Relaxed surfaces of BaRhF5 (C2/c)

Miller indices refer to the conventional cell with roughly a = 9.9 Å, b = 7.3 Å, c = 8.0 Å, beta = 113.9°. A slab's termination, or an adsorbate's site, needn't be the most stable one. Unless it was free, the lattice is the bulk crystal's, which may come from another functional.

A (11-2) slab (6 Ba, 30 F and 6 Rh atoms), relaxed in r2SCAN:
42
Lattice="6.0941 0 0 -0.9965 12.0125 0 0 0 25.725" pbc="T T F"
F 0.846 1.142 8.062
F 4.449 10.742 8.274
F 4.262 4.699 8.816
Ba 2.614 2.781 9.171
F 0.883 4.695 9.211
F 4.47 1.054 9.36
Rh 0.077 0.089 9.491
Rh 5.54 6.003 9.485
Ba 2.622 9.434 9.457
F 4.137 7.382 9.587
F 0.767 11.105 9.611
F 0.785 7.437 9.967
F 0.862 1.477 10.691
F 4.365 10.88 10.957
F 5.412 5.458 11.398
F 3.24 3.426 11.665
F 2.404 9.437 12.059
F 2.837 5.989 12.568
Ba 0.766 7.484 12.626
F 3.486 0.15 12.708
Rh 4.245 4.659 12.862
Rh 3.746 10.665 12.862
F 5.003 9.167 13.017
Ba 1.629 1.833 13.099
F 5.652 3.328 13.157
F 5.089 11.893 13.666
F 5.249 5.892 14.06
F 3.077 3.86 14.327
F 3.128 10.45 14.768
F 1.533 7.84 15.034
F 1.61 1.88 15.758
F 4.352 1.935 16.138
F 0.632 10.225 16.114
Rh 2.949 3.314 16.24
Rh 2.318 9.229 16.234
Ba 4.87 11.896 16.268
F 4.019 8.263 16.365
F 1.512 4.623 16.514
Ba -0.219 6.537 16.554
F 4.227 4.618 16.909
F 3.044 10.588 17.451
F 1.549 8.176 17.663
